Relaxed point defects in Ni8AlGa (P63/mmc)

Each is one defect in a periodic cell, named by the atoms that it adds and removes. Nearby atoms may have rearranged, and its site needn't be the most stable one. Unless it was free, the lattice is the bulk crystal's, which may come from another functional.

One interstitial H atom (Al12Ga12HNi96, net moment 39.2 μB), relaxed in r2SCAN with the lattice free:
121
Lattice="-7.4888 -4.3237 0 7.4888 -4.3237 0 0 0 20.2999" pbc="T T T"
Al -0.003 -5.769 0.986
Ni 2.496 -5.773 1.038
Ni -2.495 -5.743 1.019
Ni -6.262 -3.62 1.019
Ni -3.724 -3.62 1.019
Ni -1.271 -3.617 1.019
Ni 1.243 -3.603 1.038
Ni 3.749 -3.603 1.038
Ni 6.263 -3.617 1.019
Al -2.494 -1.446 0.986
Ni -0.002 -1.419 1.019
Al 2.496 -1.441 0.986
Ni -0.002 -7.206 3.05
Ni 1.241 -5.051 3.065
Ni 3.751 -5.051 3.065
Ni -3.748 -5.047 3.05
Ni -1.247 -5.05 3.05
Ga -4.993 -2.885 3.052
Ni -2.495 -2.882 3.05
Ga 0 -2.885 3.052
Ni 2.496 -2.877 3.065
Ga 4.992 -2.885 3.052
Ni -1.25 -0.726 3.05
Ni 1.251 -0.723 3.05
Ni 0.001 -5.767 5.072
Ni -2.498 -5.737 5.073
Ni 2.496 -5.737 5.082
Ni -6.268 -3.62 5.073
Ni -3.718 -3.62 5.073
Ni -1.274 -3.622 5.073
Ni 1.274 -3.621 5.082
Ni 3.718 -3.621 5.082
Ni 6.266 -3.622 5.073
Ni -2.497 -1.443 5.072
Ni 0.001 -1.414 5.073
Ni 2.496 -1.445 5.072
Ni 0 -7.206 7.095
Ni -3.747 -5.049 7.095
Ni -1.246 -5.049 7.095
Ni 1.243 -5.05 7.099
Ni 3.749 -5.05 7.099
Ga -4.993 -2.886 7.099
Ni -2.497 -2.882 7.095
Ga -0.001 -2.885 7.099
Ni 2.496 -2.88 7.099
Ga 4.993 -2.885 7.099
Ni -1.251 -0.725 7.095
Ni 1.251 -0.725 7.095
Ni -2.497 -5.744 9.124
Ni 2.496 -5.744 9.125
Ni -6.262 -3.618 9.124
Ni -3.724 -3.618 9.124
Ni -1.269 -3.618 9.124
Ni 1.268 -3.618 9.125
Ni 3.724 -3.618 9.125
Ni 6.261 -3.618 9.124
Ni 0 -1.42 9.124
Al -0.002 -5.768 9.16
Al -2.495 -1.445 9.16
Al 2.496 -1.442 9.16
Al -4.993 -2.887 11.13
Al -0.002 -2.884 11.13
Al 4.994 -2.884 11.13
Ni 0 -7.233 11.167
Ni -3.724 -5.035 11.167
Ni -1.269 -5.035 11.167
Ni 1.268 -5.035 11.166
Ni 3.724 -5.035 11.166
Ni -2.497 -2.909 11.167
Ni 2.496 -2.909 11.166
Ni -1.228 -0.711 11.167
Ni 1.227 -0.712 11.167
Ni -2.497 -5.771 13.195
Ga -0.001 -5.768 13.192
Ni 2.496 -5.773 13.191
Ni -6.238 -3.604 13.195
Ni -3.747 -3.604 13.195
Ni -1.246 -3.604 13.195
Ni 1.243 -3.603 13.191
Ni 3.749 -3.603 13.191
Ni 6.238 -3.604 13.195
Ga -2.495 -1.445 13.192
Ni 0 -1.447 13.195
Ga 2.496 -1.443 13.192
Ni 0.001 -7.239 15.217
Ni -3.718 -5.033 15.217
Ni -1.274 -5.031 15.217
Ni 1.274 -5.032 15.209
Ni 3.718 -5.032 15.209
Ni -4.993 -2.884 15.219
Ni -2.498 -2.915 15.217
Ni 0.001 -2.886 15.219
Ni 2.496 -2.915 15.209
Ni 4.991 -2.886 15.219
Ni -1.223 -0.707 15.217
Ni 1.221 -0.709 15.217
Ni -2.495 -5.77 17.24
Ga 0 -5.767 17.238
Ni 2.496 -5.775 17.225
Ni -6.238 -3.606 17.24
Ni -3.748 -3.606 17.24
Ni -1.247 -3.603 17.24
Ni 1.241 -3.602 17.225
Ni 3.751 -3.602 17.225
Ni 6.239 -3.603 17.24
Ga -2.497 -1.444 17.238
Ni -0.002 -1.447 17.24
Ga 2.496 -1.444 17.238
Ni -0.002 -7.234 19.271
Ni -3.724 -5.033 19.271
Ni -1.271 -5.036 19.271
Ni 1.243 -5.05 19.253
Ni 3.749 -5.05 19.253
Al -4.993 -2.888 19.304
Ni -2.495 -2.91 19.271
Al -0.003 -2.884 19.304
Ni 2.496 -2.879 19.253
Al 4.995 -2.884 19.304
Ni -1.226 -0.712 19.271
Ni 1.227 -0.71 19.271
H 2.496 -4.326 20.295
